Relaxed crystal structures

W9C4 (R32), relaxed in r2SCAN:
{"group": "R32", "cell": {"a": 8.989, "c": 14.209}, "sites": [["W", "18f", 0.1056, 0.8926, 0.25], ["W", "18f", 0.109, 0.2211, 0.9148], ["W", "18f", 0.109, 0.8877, 0.5857], ["C", "3a", 0, 0, 0], ["C", "3b", 0, 0, 0.5], ["C", "9d", 0.3341, 0, 0], ["C", "9e", 0.6679, 0, 0.5]]}

W2B (I4/mcm), relaxed in PBEsol:
{"group": "I4/mcm", "cell": {"a": 5.538, "c": 4.747}, "sites": [["W", "8h", 0.1699, 0.6699, 0], ["B", "4a", 0, 0, 0.25]]}

W2OsB2 (Pnnm), relaxed in r2SCAN:
{"group": "Pnnm", "cell": {"a": 7.547, "b": 9.638, "c": 3.068}, "sites": [["W", "4g", 0.0736, 0.1397, 0], ["W", "4g", 0.308, 0.8685, 0], ["Os", "4g", 0.1185, 0.6065, 0], ["B", "4g", 0.3767, 0.2674, 0], ["B", "4g", 0.3848, 0.4605, 0]]}

W2FeB2 (Immm), relaxed in r2SCAN:
{"group": "Immm", "cell": {"a": 3.12, "b": 4.64, "c": 7.143}, "sites": [["W", "4i", 0, 0, 0.2967], ["Fe", "2b", 0, 0.5, 0.5], ["B", "4g", 0, 0.3027, 0]]}

ReOs (Pmma), no spin, relaxed in r2SCAN:
{"group": "Pmma", "cell": {"a": 4.36, "b": 2.756, "c": 4.768}, "sites": [["Re", "2e", 0.25, 0, 0.1667], ["Os", "2f", 0.25, 0.5, 0.67]]}
